Relaxed surfaces of Sr2RuO5 (Pnma)

Miller indices refer to the conventional cell with roughly a = 7.2 Å, b = 5.5 Å, c = 11.1 Å. A slab's termination, or an adsorbate's site, needn't be the most stable one. Unless it was free, the lattice is the bulk crystal's, which may come from another functional.

A (101) slab (80 O, 16 Ru and 32 Sr atoms), relaxed in r2SCAN with the first 56 atoms held:
128
Lattice="11.0835 0 0 -0.0207 12.9498 0 0 0 26.8154" pbc="T T F"
Ru 4.149 11.635 11.201
Ru 9.691 11.635 11.201
O 1.383 1.941 11.421
O 6.925 1.941 11.421
Sr 4.143 2.012 11.462
Sr 9.685 2.012 11.462
O 4.143 4.487 11.458
O 9.685 4.487 11.458
Sr 1.39 4.51 11.81
Sr 6.932 4.51 11.81
O 4.148 8.151 11.828
O 9.69 8.151 11.828
O 2.787 10.563 11.833
O 5.495 10.564 11.849
O 8.329 10.563 11.833
O 11.037 10.564 11.849
Sr 1.388 8.217 11.877
Sr 6.93 8.217 11.877
Ru 4.159 6.321 11.956
Ru 9.701 6.321 11.956
O 4.133 12.835 12.675
O 9.674 12.835 12.675
Sr 1.38 12.503 12.797
Sr 6.922 12.503 12.797
O 2.798 6.178 13.192
O 5.506 6.164 13.197
O 8.339 6.178 13.192
O 11.047 6.164 13.197
O 0.036 2.939 13.618
O 2.744 2.924 13.624
O 5.578 2.939 13.618
O 8.286 2.924 13.624
Sr 4.141 9.549 14.018
Sr 9.683 9.549 14.018
O 1.389 9.217 14.14
O 6.93 9.217 14.14
Sr 4.154 0.885 14.939
Sr 9.696 0.885 14.939
Ru 1.382 2.782 14.859
Ru 6.924 2.782 14.859
O 1.393 0.951 14.988
O 6.935 0.951 14.988
Sr 4.151 4.592 15.005
Sr 9.693 4.592 15.005
O 0.026 11.488 14.967
O 2.734 11.489 14.983
O 5.568 11.488 14.967
O 8.276 11.489 14.983
O 1.399 4.616 15.358
O 6.941 4.616 15.358
Sr 1.398 7.09 15.354
Sr 6.94 7.09 15.354
O 4.159 7.162 15.394
O 9.701 7.162 15.394
Ru 1.372 10.418 15.614
Ru 6.914 10.418 15.614
O 0.007 6.814 7.731
O 5.548 6.811 7.731
O 2.765 6.697 7.836
O 8.307 6.697 7.836
O 1.47 0.161 8.244
O 7.012 0.161 8.244
Sr 4.096 0.301 8.39
Sr 9.638 0.301 8.39
Ru 1.302 6.62 8.879
Ru 6.844 6.619 8.879
O -0.002 2.421 9.049
O 5.539 2.421 9.049
Sr 4.022 4.697 8.96
Sr 9.565 4.696 8.96
O 2.821 2.389 9.138
O 8.363 2.389 9.138
O 1.436 4.842 9.136
O 6.98 4.841 9.137
Sr 4.083 8.354 9.309
Sr 9.624 8.355 9.309
O 1.439 8.5 9.372
O 6.98 8.5 9.371
O 4.156 10.841 9.36
O 9.698 10.841 9.36
Sr 1.361 10.986 9.609
Sr 6.903 10.986 9.609
Ru 1.347 1.39 9.653
Ru 6.889 1.39 9.653
O 5.499 0.009 10.382
O 11.041 0.009 10.383
O 5.523 6.51 10.408
O 11.064 6.511 10.408
O 2.744 12.914 10.444
O 8.286 12.914 10.444
O 2.747 6.493 10.501
O 8.288 6.494 10.502
O 2.795 2.609 16.314
O 8.337 2.609 16.314
O 0.019 2.592 16.408
O 5.561 2.592 16.408
O 0.043 9.094 16.433
O 2.777 9.138 16.371
O 5.585 9.094 16.433
O 8.319 9.138 16.371
Ru 4.195 7.712 17.162
Ru 9.736 7.712 17.162
Sr 4.16 11.066 17.206
Sr 9.702 11.066 17.206
O 4.102 0.602 17.444
O 9.645 0.602 17.444
Sr 1.458 0.748 17.506
Sr 7.001 0.748 17.506
O 1.365 11.211 17.455
O 6.907 11.211 17.455
O 4.105 4.26 17.679
O 9.645 4.261 17.679
O 2.721 6.713 17.678
O 8.263 6.713 17.678
O 0.003 6.681 17.766
O 5.544 6.681 17.766
Ru 4.24 2.483 17.937
Ru 9.781 2.484 17.936
Sr 1.519 4.406 17.855
Sr 7.06 4.406 17.855
Sr 1.446 8.802 18.425
Sr 6.987 8.802 18.425
O 4.072 8.942 18.571
O 9.614 8.942 18.571
O 2.777 2.406 18.979
O 8.319 2.405 18.979
O 5.535 2.288 19.084
O 11.077 2.291 19.084

A (101) slab with CO added as an adsorbate (1 C, 81 O, 16 Ru and 32 Sr atoms), relaxed in r2SCAN with the first 64 atoms held:
130
Lattice="11.0835 0 0 -0.0207 12.9498 0 0 0 26.8154" pbc="T T F"
O 0.007 6.814 6.481
O 5.548 6.811 6.481
O 2.765 6.697 6.586
O 8.307 6.697 6.586
O 1.47 0.161 6.994
O 7.012 0.161 6.994
Sr 4.096 0.301 7.14
Sr 9.638 0.301 7.14
Ru 1.302 6.62 7.629
Ru 6.844 6.619 7.629
Sr 4.022 4.697 7.71
Sr 9.565 4.696 7.71
O -0.002 2.421 7.799
O 5.539 2.421 7.799
O 2.821 2.389 7.888
O 8.363 2.389 7.888
O 1.436 4.842 7.886
O 6.98 4.841 7.887
Sr 4.083 8.354 8.059
Sr 9.624 8.355 8.059
O 1.439 8.5 8.122
O 6.98 8.5 8.121
O 4.156 10.841 8.11
O 9.698 10.841 8.11
Ru 1.347 1.39 8.403
Ru 6.889 1.39 8.403
Sr 1.361 10.986 8.359
Sr 6.903 10.986 8.359
O 5.499 0.009 9.132
O 11.041 0.009 9.133
O 5.523 6.51 9.158
O 11.064 6.511 9.158
O 2.744 12.914 9.194
O 8.286 12.914 9.194
O 2.747 6.493 9.251
O 8.288 6.494 9.252
Ru 4.149 11.635 9.951
Ru 9.691 11.635 9.951
O 1.383 1.941 10.171
O 6.925 1.941 10.171
Sr 4.143 2.012 10.212
Sr 9.685 2.012 10.212
O 4.143 4.487 10.208
O 9.685 4.487 10.208
Sr 1.39 4.51 10.56
Sr 6.932 4.51 10.56
Sr 1.388 8.217 10.627
O 4.148 8.151 10.578
Sr 6.93 8.217 10.627
O 9.69 8.151 10.578
O 2.787 10.563 10.583
O 5.495 10.564 10.599
O 8.329 10.563 10.583
O 11.037 10.564 10.599
Ru 4.159 6.321 10.706
Ru 9.701 6.321 10.706
O 4.133 12.835 11.425
O 9.674 12.835 11.425
Sr 1.38 12.503 11.547
Sr 6.922 12.503 11.547
O 2.798 6.178 11.942
O 5.506 6.164 11.947
O 8.339 6.178 11.942
O 11.047 6.164 11.947
O 2.702 3.103 12.263
O 8.24 3.087 12.252
O 5.515 2.934 12.422
O 11.062 2.917 12.42
Sr 9.704 9.664 12.748
Sr 4.161 9.65 12.754
O 1.374 9.267 12.903
O 6.952 9.275 12.891
Ru 1.502 2.807 13.534
Ru 7.044 2.795 13.526
O 1.33 0.975 13.578
O 6.829 0.973 13.568
Sr 4.28 0.729 13.72
Sr 9.851 0.715 13.72
Sr 4.24 4.575 13.77
Sr 9.773 4.559 13.762
Sr 1.484 7.053 14.028
Sr 7.048 7.053 14.032
O -0.006 11.405 14.043
O 5.542 11.406 14.022
O 2.733 11.526 14.006
O 8.281 11.544 14.021
O 1.231 4.535 14.219
O 6.795 4.524 14.219
O 4.189 7.106 14.192
O 9.748 7.061 14.252
Ru 6.983 10.295 14.537
Ru 1.436 10.289 14.551
O 8.461 2.527 14.839
O 2.914 2.581 14.863
O 2.891 9.058 15.133
O 8.435 9.054 15.135
O 0.174 8.891 15.339
O 5.714 8.898 15.288
O 0.094 2.381 15.364
O 5.633 2.378 15.388
Sr 1.586 0.468 16.037
Sr 7.143 0.465 16.019
Ru 4.273 7.569 15.954
Ru 9.814 7.575 16.002
Sr 4.243 10.912 16.125
Sr 9.784 10.911 16.143
O 4.174 0.461 16.248
O 9.736 0.473 16.269
O 2.751 6.565 16.384
O 8.284 6.585 16.437
O 1.441 11.001 16.432
O 6.967 10.997 16.425
O 9.716 4.084 16.509
O 4.209 4.059 16.593
Sr 1.63 4.303 16.64
Sr 7.138 4.324 16.644
O 5.561 6.498 16.578
O -0.003 6.523 16.697
Ru 4.387 2.278 16.83
Ru 9.918 2.313 16.799
Sr 1.559 8.604 17.312
Sr 7.049 8.609 17.282
O 4.104 8.748 17.398
O 9.587 8.768 17.437
O 2.717 2.186 17.511
O 8.254 2.213 17.49
O 5.466 2.1 18.131
O 11.001 2.197 18.105
C 10.779 7.52 19.379
O 9.916 7.026 19.912

A (101) slab (80 O, 16 Ru and 32 Sr atoms), relaxed in r2SCAN with the first 64 atoms held:
128
Lattice="11.0835 0 0 -0.0207 12.9498 0 0 0 26.8154" pbc="T T F"
O 0.007 6.814 6.481
O 5.548 6.811 6.481
O 2.765 6.697 6.586
O 8.307 6.697 6.586
O 1.47 0.161 6.994
O 7.012 0.161 6.994
Sr 4.096 0.301 7.14
Sr 9.638 0.301 7.14
Ru 1.302 6.62 7.629
Ru 6.844 6.619 7.629
Sr 4.022 4.697 7.71
Sr 9.565 4.696 7.71
O -0.002 2.421 7.799
O 5.539 2.421 7.799
O 2.821 2.389 7.888
O 8.363 2.389 7.888
O 1.436 4.842 7.886
O 6.98 4.841 7.887
Sr 4.083 8.354 8.059
Sr 9.624 8.355 8.059
O 1.439 8.5 8.122
O 6.98 8.5 8.121
O 4.156 10.841 8.11
O 9.698 10.841 8.11
Ru 1.347 1.39 8.403
Ru 6.889 1.39 8.403
Sr 1.361 10.986 8.359
Sr 6.903 10.986 8.359
O 5.499 0.009 9.132
O 11.041 0.009 9.133
O 5.523 6.51 9.158
O 11.064 6.511 9.158
O 2.744 12.914 9.194
O 8.286 12.914 9.194
O 2.747 6.493 9.251
O 8.288 6.494 9.252
Ru 4.149 11.635 9.951
Ru 9.691 11.635 9.951
O 1.383 1.941 10.171
O 6.925 1.941 10.171
Sr 4.143 2.012 10.212
Sr 9.685 2.012 10.212
O 4.143 4.487 10.208
O 9.685 4.487 10.208
Sr 1.39 4.51 10.56
Sr 6.932 4.51 10.56
Sr 1.388 8.217 10.627
O 4.148 8.151 10.578
Sr 6.93 8.217 10.627
O 9.69 8.151 10.578
O 2.787 10.563 10.583
O 5.495 10.564 10.599
O 8.329 10.563 10.583
O 11.037 10.564 10.599
Ru 4.159 6.321 10.706
Ru 9.701 6.321 10.706
O 4.133 12.835 11.425
O 9.674 12.835 11.425
Sr 1.38 12.503 11.547
Sr 6.922 12.503 11.547
O 2.798 6.178 11.942
O 5.506 6.164 11.947
O 8.339 6.178 11.942
O 11.047 6.164 11.947
O 2.703 3.097 12.259
O 8.243 3.092 12.255
O 5.518 2.93 12.42
O 11.061 2.922 12.42
Sr 4.163 9.653 12.751
Sr 9.703 9.656 12.752
O 1.392 9.27 12.896
O 6.941 9.273 12.894
Ru 1.503 2.803 13.531
Ru 7.045 2.798 13.527
O 1.319 0.975 13.574
O 6.842 0.974 13.569
Sr 4.289 0.726 13.72
Sr 9.843 0.721 13.719
Sr 4.239 4.57 13.768
Sr 9.777 4.566 13.765
Sr 1.491 7.052 14.031
Sr 7.042 7.053 14.032
O -0.002 11.408 14.028
O 5.54 11.409 14.026
O 2.739 11.531 14.013
O 8.281 11.538 14.016
O 1.239 4.532 14.217
O 6.788 4.527 14.218
O 4.183 7.093 14.216
O 9.728 7.078 14.237
Ru 1.437 10.292 14.542
Ru 6.98 10.295 14.539
O 8.459 2.543 14.845
O 2.916 2.566 14.857
O 2.881 9.052 15.142
O 8.424 9.053 15.137
O 0.168 8.898 15.31
O 5.708 8.9 15.301
O 0.094 2.38 15.37
O 5.634 2.378 15.381
Sr 1.591 0.466 16.03
Sr 7.139 0.466 16.023
Ru 4.275 7.569 15.975
Ru 9.818 7.569 15.993
Sr 4.242 10.91 16.129
Sr 9.784 10.911 16.131
O 4.18 0.464 16.253
O 9.731 0.469 16.262
O 2.756 6.567 16.415
O 8.294 6.576 16.433
O 1.431 10.999 16.43
O 6.97 10.999 16.427
O 9.725 4.076 16.53
O 4.2 4.065 16.57
Sr 1.62 4.307 16.639
Sr 7.149 4.315 16.64
O 0.024 6.514 16.634
O 5.569 6.509 16.604
Ru 4.385 2.286 16.822
Ru 9.922 2.303 16.807
Sr 1.54 8.608 17.28
Sr 7.071 8.61 17.28
O 4.084 8.753 17.41
O 9.616 8.763 17.415
O 2.717 2.192 17.506
O 8.256 2.204 17.496
O 5.465 2.126 18.126
O 11.004 2.171 18.113

A (210) slab (80 O, 16 Ru and 32 Sr atoms), relaxed in r2SCAN with the first 50 atoms held:
128
Lattice="10.8569 0 0 0 13.1229 0 0 0 28.4863" pbc="T T F"
O 1.246 4.823 12.149
O 4.182 11.384 12.149
O 7.586 3.186 12.213
O 8.7 9.747 12.213
Sr 0.905 0.009 12.39
Ru 4.736 0.008 12.354
Ru 0.692 6.569 12.354
Sr 4.523 6.571 12.39
O 5.428 1.89 12.753
O 0 8.451 12.753
Sr 9.951 3.77 13.115
Sr 6.334 10.332 13.115
Ru 6.121 3.771 13.151
Ru 10.164 10.333 13.151
O 3.271 0.594 13.292
O 2.157 7.155 13.292
O 6.675 5.518 13.357
O 9.61 12.08 13.357
O 4.311 4.098 13.633
O 1.117 10.66 13.633
Sr 7.667 0.844 13.714
O 1.237 2.427 13.662
Sr 8.618 7.406 13.714
O 4.191 8.988 13.662
O 0 6.115 14.243
O 5.428 12.677 14.243
O 6.666 3.242 14.825
Sr 2.239 4.825 14.773
O 9.62 9.804 14.825
Sr 3.189 11.386 14.773
O 9.74 1.571 14.854
O 6.546 8.132 14.854
O 1.246 0.151 15.129
O 4.182 6.712 15.129
O 8.7 5.075 15.194
O 7.586 11.637 15.194
Ru 0.692 1.898 15.335
Ru 4.736 8.459 15.335
Sr 4.523 1.899 15.371
Sr 0.905 8.46 15.371
O 0 3.779 15.734
O 5.428 10.341 15.734
Sr 6.334 5.66 16.096
Ru 10.164 5.661 16.132
Ru 6.121 12.222 16.132
Sr 9.951 12.221 16.096
O 6.675 0.846 16.338
O 2.157 2.483 16.273
O 9.61 7.408 16.338
O 3.271 9.045 16.273
O 3.171 5.109 8.043
O 2.257 11.67 8.042
O 10.805 1.32 8.358
O 5.479 7.886 8.357
O 5.97 4.971 8.612
O 10.315 11.529 8.61
Sr 2.348 1.046 8.828
Sr 3.081 7.607 8.829
O 8.337 1.251 9.332
O 3.954 2.877 9.331
Ru 4.419 4.613 9.31
O 7.948 7.813 9.33
O 1.477 9.44 9.334
Ru 1.009 11.175 9.31
Sr 1.031 4.724 9.739
Sr 4.396 11.283 9.74
Ru 10.004 1.938 9.788
O 9.585 3.692 9.818
Ru 6.282 8.498 9.789
O 6.699 10.254 9.823
Sr 6.294 1.974 10.367
O 1.092 2.374 10.426
O 3.468 5.72 10.402
Sr 9.99 8.537 10.367
O 4.336 8.932 10.429
O 1.959 12.283 10.401
Sr 7.676 5.449 10.529
Sr 8.61 12.011 10.528
O 4.25 0.539 10.586
O 1.179 7.102 10.587
O 5.494 4.263 11.107
O 10.79 10.825 11.108
O 9.823 1.039 11.366
O 6.464 7.597 11.365
O 9.695 6.162 11.716
O 6.591 12.724 11.717
Sr 3.083 2.79 11.924
Sr 2.346 9.35 11.925
Sr 8.593 2.776 16.624
Sr 7.693 9.338 16.623
O 1.147 5.996 16.701
O 4.281 12.557 16.702
O 4.313 4.348 16.789
O 1.116 10.911 16.79
O 0.019 1.449 17.204
O 5.41 8.011 17.203
O 6.55 3.484 17.702
O 9.735 10.045 17.701
Sr 2.159 0.247 17.907
O 9.696 5.168 17.901
Sr 3.27 6.808 17.907
O 6.59 11.728 17.901
O 8.727 0.303 17.974
O 7.558 6.862 17.975
O 4.152 2.051 18.21
Sr 0.855 3.637 18.17
O 1.278 8.612 18.211
Sr 4.573 10.199 18.169
Ru 4.632 3.81 18.528
Ru 0.797 10.371 18.529
Sr 6.477 1.197 18.752
Sr 9.808 7.76 18.753
O 5.386 5.72 18.861
O 0.041 12.283 18.861
O 3.028 4.43 19.075
O 2.401 10.992 19.076
Ru 9.977 0.922 19.202
O 9.138 2.598 19.193
Ru 6.309 7.483 19.202
O 7.15 9.157 19.193
Sr 7.671 4.641 19.485
Sr 8.615 11.203 19.484
O 0.726 1.577 19.624
O 4.703 8.138 19.624
O 5.6 3.301 19.962
O 10.686 9.864 19.963
O 9.09 0.311 20.598
O 7.194 6.872 20.599

A (010) slab (40 O, 8 Ru and 16 Sr atoms), relaxed in r2SCAN with the first 26 atoms held:
64
Lattice="7.0587 0 0 0 10.8569 0 0 0 26.4835" pbc="T T F"
Sr 4.859 0.905 11.847
Sr 1.329 4.523 11.847
O 5.471 6.546 11.848
Sr 3.294 7.667 11.844
Sr 6.823 8.618 11.844
O 1.942 9.74 11.848
Ru 1.36 0.692 11.866
O 0.254 2.157 11.858
O 3.784 3.271 11.858
Ru 4.89 4.736 11.866
O 0.016 0 13.242
O 2.49 1.237 13.209
O 6.02 4.191 13.209
O 3.546 5.428 13.242
O 1.072 6.666 13.275
O 4.601 9.62 13.275
O 5.149 1.117 14.636
Sr 0.268 2.239 14.639
Sr 3.797 3.189 14.639
O 1.62 4.311 14.636
Ru 2.202 6.121 14.618
Sr 5.762 6.334 14.636
O 3.307 7.586 14.625
O 6.837 8.7 14.625
Sr 2.233 9.951 14.636
Ru 5.731 10.164 14.618
O 4.295 9.863 7.623
O 0.635 6.193 7.824
O 3.401 6.314 7.874
O 6.943 0.08 7.964
Ru 5.478 10.214 8.8
Ru 2.034 5.941 8.909
O 6.53 8.727 9.043
O 1.571 4.18 9.19
Sr 5.607 6.462 9.151
Sr 1.832 9.777 9.193
O 5.014 1.13 9.277
Sr 0.14 2.174 9.356
Sr 3.718 3.114 9.447
O 1.46 7.164 10.149
O 2.345 1.234 10.322
O 5.917 4.199 10.33
O 4.524 9.585 10.299
O 3.521 5.515 10.383
O 7.042 10.8 10.567
O 3.579 5.371 15.916
O 0.041 0.087 16.1
O 6.097 4.156 16.184
O 1.217 6.662 16.162
O 4.704 9.628 16.154
O 2.101 1.737 16.336
Sr 6.903 8.542 17.037
Sr 3.422 7.602 17.127
O 5.606 6.559 17.206
Sr 5.013 1.034 17.332
Sr 1.73 4.348 17.291
O 1.991 9.609 17.293
O 4.09 3.299 17.441
Ru 1.527 0.513 17.575
Ru 5.142 4.785 17.684
O 3.677 5.509 18.519
O 0.16 0.884 18.61
O 2.926 0.765 18.66
O 6.325 4.434 18.86

A (102) slab (120 O, 24 Ru and 48 Sr atoms), relaxed in r2SCAN with the first 76 atoms held:
192
Lattice="11.0835 0 0 -0.0414 17.8093 0 0 0 28.3093" pbc="T T F"
Sr 1.38 11.012 11.918
Sr 6.922 11.012 11.918
O 4.133 11.365 11.913
O 9.674 11.365 11.913
O 0.01 0.512 12.003
O 2.781 0.512 12.003
O 5.552 0.512 12.003
O 8.323 0.512 12.003
O 1.389 7.467 12.093
O 6.93 7.467 12.093
Sr 4.141 7.82 12.088
Sr 9.683 7.82 12.088
O 4.122 16.11 12.294
O 9.664 16.11 12.294
Sr 1.398 5.057 12.531
Sr 6.94 5.057 12.531
O 4.159 5.112 12.592
O 9.701 5.112 12.592
Sr 1.37 16.015 12.634
Sr 6.911 16.015 12.634
Ru 4.139 17.675 13.374
Ru 9.68 17.675 13.374
O 0.026 9.334 13.627
O 2.734 9.329 13.642
O 5.568 9.334 13.627
O 8.276 9.329 13.642
O 0.015 13.932 13.817
O 2.724 13.917 13.818
O 5.557 13.932 13.817
O 8.265 13.917 13.818
O 4.169 1.635 13.861
O 9.711 1.635 13.861
Sr 1.409 1.68 13.929
Sr 6.95 1.68 13.929
Ru 1.372 8.109 13.882
Ru 6.914 8.109 13.882
O 0 6.619 14.155
O 2.771 6.619 14.155
O 5.542 6.619 14.155
O 8.313 6.619 14.155
Ru 4.17 5.128 14.428
Ru 9.712 5.128 14.428
O 1.373 11.603 14.449
Sr 4.133 11.557 14.38
O 6.914 11.603 14.449
Sr 9.675 11.557 14.38
O 2.777 17.13 14.492
O 5.485 17.114 14.492
O 8.319 17.13 14.492
O 11.027 17.114 14.492
O 2.808 3.908 14.667
O 5.516 3.903 14.682
O 8.35 3.908 14.667
O 11.058 3.903 14.682
Ru 1.362 13.372 14.936
Ru 6.903 13.372 14.936
O 1.383 8.126 15.717
O 6.925 8.126 15.717
Sr 4.131 15.031 15.675
Sr 9.672 15.031 15.675
Sr 4.143 8.18 15.778
Sr 9.685 8.18 15.778
O 1.378 14.936 16.015
O 6.92 14.936 16.015
Sr 1.401 5.417 16.221
Sr 6.943 5.417 16.221
O 4.153 5.77 16.216
O 9.695 5.77 16.216
O -0.01 12.726 16.306
O 2.761 12.726 16.306
O 5.531 12.726 16.306
O 8.302 12.726 16.306
O 1.409 1.872 16.396
O 6.951 1.872 16.396
Sr 4.162 2.225 16.391
Sr 9.703 2.225 16.391
O 4.808 4.756 7.697
O 10.35 4.756 7.697
O 1.477 13.181 7.77
O 7.018 13.181 7.77
Sr 4.034 13.339 7.973
Sr 9.576 13.339 7.973
O 4.112 10.832 8.124
O 9.653 10.832 8.124
O 2.447 5.898 8.196
O 7.989 5.898 8.196
Sr 1.328 10.837 8.406
Sr 6.87 10.837 8.406
Sr 1.302 3.69 8.716
Sr 6.844 3.69 8.716
Ru 4.051 5.514 9.072
Ru 9.593 5.514 9.072
O -0.025 15.077 9.163
O 5.517 15.077 9.163
O 2.794 14.996 9.346
O 8.335 14.996 9.346
O 0.022 1.681 9.518
O 2.707 1.662 9.506
O 5.564 1.681 9.518
O 8.249 1.662 9.506
O 4.213 7.245 9.521
O 9.755 7.245 9.521
Ru 1.289 13.917 9.497
Ru 6.831 13.917 9.497
Sr 1.277 7.489 9.688
Sr 6.818 7.489 9.688
O 5.418 12.412 9.77
O 10.96 12.412 9.77
O 2.669 12.253 9.875
O 8.211 12.253 9.875
Ru 4.103 10.84 10.035
Ru 9.645 10.84 10.035
Sr 4.114 17.212 9.993
Sr 9.656 17.212 9.993
O 3.094 4.509 10.211
O 8.635 4.509 10.211
O 0.111 5.222 10.154
O 5.653 5.222 10.154
O 0.015 9.648 10.222
O 5.556 9.648 10.222
O 1.285 17.145 10.247
O 6.827 17.145 10.247
O 2.771 9.564 10.251
O 8.313 9.564 10.251
Ru 1.394 1.085 10.621
Ru 6.935 1.085 10.621
O 1.358 13.863 11.317
O 6.9 13.863 11.317
Sr 4.202 2.697 11.489
Sr 9.744 2.697 11.489
Sr 4.06 13.788 11.541
Sr 9.602 13.788 11.541
O 1.339 2.722 11.666
O 6.881 2.722 11.666
O 4.099 10.513 16.647
O 9.641 10.513 16.647
Sr 1.439 10.543 16.82
Sr 6.981 10.543 16.82
Sr 1.431 17.258 16.768
Sr 6.973 17.258 16.768
O 4.12 17.186 16.99
O 9.661 17.186 16.99
Ru 4.192 12.151 17.688
Ru 9.734 12.151 17.688
O 5.525 3.595 18.081
O 11.066 3.595 18.081
O 2.768 3.662 18.065
O 8.31 3.662 18.065
O 0.324 8.737 18.103
O 5.866 8.737 18.103
O 4.09 13.898 18.068
O 9.632 13.898 18.068
O 2.879 8.002 18.157
O 8.421 8.002 18.157
Ru 1.421 2.394 18.275
Ru 6.963 2.394 18.275
Sr 1.469 13.838 18.322
Sr 7.011 13.838 18.322
O 2.858 0.984 18.441
O 8.4 0.984 18.441
O 0.11 0.823 18.534
O 5.651 0.823 18.534
Sr 4.069 5.75 18.623
Sr 9.611 5.75 18.623
O 1.412 5.994 18.782
O 6.953 5.994 18.782
O 2.8 11.57 18.787
O 5.488 11.565 18.807
O 8.342 11.57 18.787
O 11.029 11.565 18.807
Ru 4.191 17.128 18.81
Ru 9.733 17.128 18.81
O 2.673 16.068 18.969
O 8.215 16.068 18.969
O 5.492 15.949 19.128
O 11.034 15.949 19.128
Ru 1.274 7.725 19.239
Ru 6.816 7.725 19.239
Sr 4.062 9.55 19.587
Sr 9.604 9.55 19.587
Sr 4.211 2.4 19.902
Sr 9.752 2.4 19.902
O 5.213 7.353 20.12
O 10.755 7.353 20.12
O 1.419 2.403 20.187
O 6.961 2.403 20.187
Sr 1.446 17.709 20.338
Sr 6.987 17.709 20.338
O 4.06 0.053 20.539
O 9.601 0.053 20.539
O 2.042 8.472 20.615
O 7.583 8.472 20.615
